Relaxed structures: P42/mnm NiF2(100) on I41/amd TiO2(101)

4 cells of NiF2(100) on 3 of TiO2(101), with [01-1] along [1-1-1]; the film is strained by +4.9% and −1.8% in the plane and −0.9% along its normal. The learned potential PET-MAD placed the film on the substrate, for up to three pairs of terminations. DFT then relaxed up to 6 Å on each side of the interface, with the rest of the substrate held and the rest of the film rigid, and the same atoms of each slab alone.

The strained slab of P42/mnm NiF2(100) alone (64 F and 32 Ni atoms), relaxed in r2SCAN+rVV10:
96
Lattice="1.8927 5.1208 0 -9.4633 5.1208 0 0 0 32" pbc="T T F"
F 0.811 2.28 7.082
F -6.757 4.84 7.077
F -1.093 4.835 7.091
F -2.979 7.394 7.092
Ni -5.27 3.954 7.998
Ni 0.41 3.955 7.995
Ni -7.159 6.514 7.995
Ni -1.482 6.514 8
F -3.516 3.243 8.85
F -5.397 5.809 8.839
F 0.276 5.809 8.846
F -7.302 8.362 8.849
F -0.709 3.225 9.424
F -8.266 5.779 9.429
F -2.594 5.789 9.435
F -4.49 8.348 9.431
Ni -0.501 1.412 10.285
Ni -2.403 3.97 10.292
Ni -4.294 6.533 10.29
Ni -6.19 9.088 10.294
F -2.193 2.158 11.153
F -4.088 4.728 11.162
F 1.587 4.729 11.162
F -5.979 7.281 11.165
F 0.647 2.167 11.693
F -6.928 4.724 11.698
F -1.252 4.723 11.7
F -3.141 7.284 11.696
Ni -5.246 3.966 12.57
Ni 0.431 3.966 12.57
Ni -7.139 6.526 12.57
Ni -1.461 6.526 12.57
F -3.565 3.199 13.464
F -5.457 5.759 13.464
F 0.221 5.759 13.464
F -7.35 8.319 13.464
F -0.724 3.202 13.964
F -8.295 5.762 13.964
F -2.617 5.762 13.964
F -4.51 8.322 13.964
Ni -0.516 1.406 14.857
Ni -2.409 3.966 14.857
Ni -4.301 6.527 14.857
Ni -6.194 9.087 14.857
F -2.198 2.172 15.753
F -4.091 4.732 15.753
F 1.587 4.732 15.753
F -5.983 7.293 15.753
F 0.64 2.17 16.252
F -6.931 4.73 16.252
F -1.253 4.73 16.252
F -3.145 7.291 16.252
Ni -5.246 3.966 17.147
Ni 0.431 3.966 17.147
Ni -7.139 6.526 17.147
Ni -1.461 6.526 17.147
F -3.565 3.199 18.041
F -5.457 5.759 18.041
F 0.221 5.759 18.041
F -7.35 8.319 18.041
F -0.724 3.202 18.541
F -8.295 5.762 18.541
F -2.617 5.762 18.541
F -4.51 8.322 18.541
Ni -0.516 1.406 19.434
Ni -2.409 3.966 19.434
Ni -4.301 6.527 19.434
Ni -6.194 9.087 19.434
F -2.202 2.17 20.306
F -4.094 4.731 20.306
F 1.584 4.731 20.306
F -5.987 7.291 20.306
F 0.63 2.165 20.828
F -6.941 4.726 20.828
F -1.263 4.726 20.828
F -3.156 7.286 20.828
Ni -5.248 3.968 21.697
Ni 0.43 3.968 21.697
Ni -7.14 6.529 21.697
Ni -1.462 6.529 21.697
F -3.539 3.22 22.561
F -5.432 5.781 22.561
F 0.246 5.781 22.561
F -7.324 8.341 22.561
F -0.642 3.251 23.161
F -8.213 5.811 23.161
F -2.535 5.811 23.161
F -4.428 8.372 23.161
Ni -0.577 1.369 24.009
Ni -2.47 3.93 24.009
Ni -4.363 6.49 24.009
Ni -6.255 9.051 24.009
F -1.996 2.306 24.946
F -3.889 4.867 24.946
F 1.789 4.867 24.946
F -5.781 7.427 24.946
